Relaxed surfaces of TiSi (Pnma)

Miller indices refer to the conventional cell with roughly a = 6.5 Å, b = 3.6 Å, c = 5.0 Å. A slab's termination, or an adsorbate's site, needn't be the most stable one. Unless it was free, the lattice is the bulk crystal's, which may come from another functional.

A (211) slab (16 Si and 16 Ti atoms), relaxed in r2SCAN:
32
Lattice="6.171 0 0 -1.898 8.7657 0 0 0 22.4155" pbc="T T F"
Si 1.147 2.406 7.398
Ti 0.1 0.034 7.583
Si 4.22 6.246 7.829
Si 0.223 7.164 7.767
Ti 3.067 3.916 8.034
Ti 2.961 0.782 8.127
Si 5.049 2.337 8.114
Ti 0.028 4.622 8.583
Ti 2.151 6.927 9.451
Si 5.104 0.482 9.729
Ti 0.944 2.048 10.046
Si 4.215 5.261 10.065
Ti -0.983 7.649 10.133
Si 1.955 4.445 10.187
Si 2.898 0.472 10.608
Ti 4.056 2.772 10.662
Ti -0.021 4.926 11.754
Si 1.137 7.226 11.807
Si 2.08 3.252 12.229
Ti 5.017 0.049 12.282
Si -0.181 2.437 12.351
Ti 3.09 5.65 12.37
Si -1.07 7.216 12.686
Ti 1.883 0.771 12.965
Ti 4.007 3.075 13.832
Si -1.014 5.361 14.302
Ti 1.074 6.916 14.289
Ti 0.968 3.781 14.381
Si 3.812 0.533 14.649
Si -0.185 1.452 14.586
Ti 3.934 7.664 14.833
Si 2.888 5.292 15.018

A (211) slab with CO added as an adsorbate (1 C, 1 O, 16 Si and 16 Ti atoms), relaxed in r2SCAN with the first 16 atoms held:
34
Lattice="6.171 0 0 -1.898 8.7657 0 0 0 22.4155" pbc="T T F"
Si 1.147 2.406 6.148
Ti 0.1 0.034 6.333
Si 0.223 7.164 6.517
Si 4.22 6.246 6.579
Ti 3.067 3.916 6.784
Ti 2.961 0.782 6.877
Si 5.049 2.337 6.864
Ti 0.028 4.622 7.333
Ti 2.151 6.927 8.201
Si 5.104 0.482 8.479
Ti 0.944 2.048 8.796
Si 4.215 5.261 8.815
Si 1.955 4.445 8.937
Ti -0.983 7.649 8.883
Si 2.898 0.472 9.358
Ti 4.056 2.772 9.412
Ti -0.016 4.929 10.49
Si 1.127 7.235 10.588
Ti 5 0.074 11.032
Si 2.077 3.256 10.976
Si -0.179 2.44 11.098
Ti 3.092 5.643 11.099
Si -1.099 7.236 11.435
Ti 1.894 0.789 11.712
Ti 3.996 3.057 12.584
Si -1.017 5.305 12.981
Ti 1 3.78 13.147
Ti 1.006 6.945 13.128
Si -0.172 1.471 13.318
Si 3.845 0.54 13.408
Si 2.923 5.304 13.759
Ti 4.109 7.677 13.763
C -0.086 7.419 14.734
O -0.962 7.702 15.524

A (211) slab with CO added as an adsorbate (1 C, 1 O, 16 Si and 16 Ti atoms), relaxed in r2SCAN with the first 16 atoms held:
34
Lattice="6.171 0 0 -1.898 8.7657 0 0 0 22.4155" pbc="T T F"
Si 1.147 2.406 6.148
Ti 0.1 0.034 6.333
Si 0.223 7.164 6.517
Si 4.22 6.246 6.579
Ti 3.067 3.916 6.784
Ti 2.961 0.782 6.877
Si 5.049 2.337 6.864
Ti 0.028 4.622 7.333
Ti 2.151 6.927 8.201
Si 5.104 0.482 8.479
Ti 0.944 2.048 8.796
Si 4.215 5.261 8.815
Si 1.955 4.445 8.937
Ti -0.983 7.649 8.883
Si 2.898 0.472 9.358
Ti 4.056 2.772 9.412
Ti -0.012 4.92 10.485
Si 1.128 7.24 10.601
Ti 5.017 0.074 11.048
Si 2.076 3.232 10.97
Si -0.186 2.444 11.11
Ti 3.073 5.616 11.1
Si -1.119 7.193 11.379
Ti 1.865 0.749 11.831
Ti 4.005 3.113 12.567
Si -1.028 5.348 12.984
Ti 0.987 3.867 13.111
Ti 1.001 6.918 13.127
Si 3.96 0.504 13.393
Si -0.173 1.612 13.402
C 2.103 0.048 13.721
Ti 4.202 7.762 13.66
Si 2.936 5.357 13.789
O -0.225 8.026 14.688

A (211) slab with CO added as an adsorbate (1 C, 1 O, 16 Si and 16 Ti atoms), relaxed in r2SCAN with the first 16 atoms held:
34
Lattice="6.171 0 0 -1.898 8.7657 0 0 0 22.4155" pbc="T T F"
Si 1.147 2.406 6.148
Ti 0.1 0.034 6.333
Si 0.223 7.164 6.517
Si 4.22 6.246 6.579
Ti 3.067 3.916 6.784
Ti 2.961 0.782 6.877
Si 5.049 2.337 6.864
Ti 0.028 4.622 7.333
Ti 2.151 6.927 8.201
Si 5.104 0.482 8.479
Ti 0.944 2.048 8.796
Si 4.215 5.261 8.815
Si 1.955 4.445 8.937
Ti -0.983 7.649 8.883
Si 2.898 0.472 9.358
Ti 4.056 2.772 9.412
Ti -0.019 4.935 10.484
Si 1.14 7.24 10.624
Ti 5.018 0.084 11.022
Si 2.073 3.258 10.974
Si -0.181 2.449 11.099
Ti 3.086 5.638 11.11
Si -1.092 7.232 11.419
Ti 1.887 0.787 11.717
Ti 3.987 3.073 12.581
Si -1.054 5.32 12.999
Ti 0.967 3.799 13.127
Ti 0.944 6.981 13.224
Si 3.869 0.585 13.36
Si -0.142 1.478 13.352
Ti 4.015 7.66 13.643
Si 2.876 5.309 13.768
C -0.543 7.491 14.84
O 0.493 7.278 15.393
